Relaxed structures from a DFT study of the gas-phase abstraction Ni(acac)2 + CH3 → Ni(CH3C(O)CHC(CH2)O)(acac) + CH4; acac: acetylacetonate

They can include metastable forms and fragments. Learned potentials proposed many of the starting structures.

A free molecule (10 C, 13 H, 1 Ni and 4 O atoms, quartet), relaxed in ωB97X-D3(BJ):
28
pbc="F F F"
Ni -0.53 0.671 -0.106
C 1.586 4.119 -1.066
H 0.921 4.543 -1.822
H 2.52 4.627 -0.819
C 1.22 2.894 -0.419
O 0.108 2.342 -0.769
C 2.103 2.383 0.564
H 3.018 2.946 0.758
C 1.874 1.225 1.34
C 2.883 0.828 2.393
H 3.725 1.529 2.461
H 3.263 -0.179 2.158
H 2.375 0.765 3.368
O 0.864 0.467 1.238
C -3.615 -1.918 1.144
H -3.921 -2.927 0.837
H -4.463 -1.225 1.027
H -3.346 -1.925 2.212
C -2.442 -1.397 0.349
O -2.054 -0.225 0.662
C -1.873 -2.201 -0.654
H -2.302 -3.19 -0.814
C -0.812 -1.805 -1.493
C -0.33 -2.751 -2.569
H 0.74 -2.956 -2.407
H -0.422 -2.255 -3.547
H -0.887 -3.697 -2.583
O -0.204 -0.692 -1.443

A free molecule (10 C, 13 H, 1 Ni and 4 O atoms, doublet), relaxed in ωB97X-D3(BJ):
28
pbc="F F F"
Ni -0.004 -0.162 0.008
C 0.461 -4.252 0.211
H 1.232 -5.02 0.288
H -0.592 -4.537 0.164
C 0.812 -2.859 0.171
O -0.156 -2.018 0.079
C 2.181 -2.511 0.234
H 2.919 -3.31 0.311
C 2.628 -1.18 0.202
C 4.104 -0.872 0.272
H 4.718 -1.779 0.348
H 4.394 -0.306 -0.626
H 4.294 -0.225 1.142
O 1.869 -0.164 0.116
C -0.383 3.986 -0.194
H -1.236 4.672 -0.277
H 0.187 4.215 0.719
H 0.295 4.137 -1.048
C -0.809 2.539 -0.156
O 0.146 1.704 -0.064
C -2.17 2.204 -0.221
H -2.904 3.006 -0.299
C -2.621 0.875 -0.188
C -4.099 0.577 -0.261
H -4.394 0.014 0.638
H -4.29 -0.071 -1.129
H -4.707 1.488 -0.34
O -1.873 -0.149 -0.1

The reactants' complex (11 C, 17 H, 1 Ni and 4 O atoms, quartet), relaxed in ωB97X-D3(BJ):
33
pbc="F F F"
Ni 0.903 0.635 0.741
C -1.81 3.351 2.458
H -2.825 3.238 2.862
H -1.157 3.797 3.225
H -1.829 4.044 1.603
C -1.213 2.038 2.011
O -0.034 2.116 1.534
C -1.958 0.855 2.15
H -2.962 0.937 2.567
C -1.485 -0.438 1.845
C -2.378 -1.629 2.094
H -3.299 -1.365 2.63
H -1.819 -2.389 2.66
H -2.639 -2.07 1.118
O -0.342 -0.712 1.361
C 4.171 -1.694 -0.52
H 3.973 -2.537 0.16
H 4.481 -2.077 -1.501
H 4.992 -1.106 -0.08
C 2.936 -0.828 -0.596
O 2.535 -0.361 0.519
C 2.332 -0.592 -1.843
H 2.779 -1.065 -2.717
C 1.228 0.258 -2.057
C 0.713 0.462 -3.461
H 0.604 1.539 -3.654
H 1.363 0.009 -4.221
H -0.291 0.011 -3.526
O 0.597 0.891 -1.153
C -1.894 -1.332 -1.555
H -2.636 -1.855 -2.162
H -2.032 -0.28 -1.295
H -1.003 -1.852 -1.197
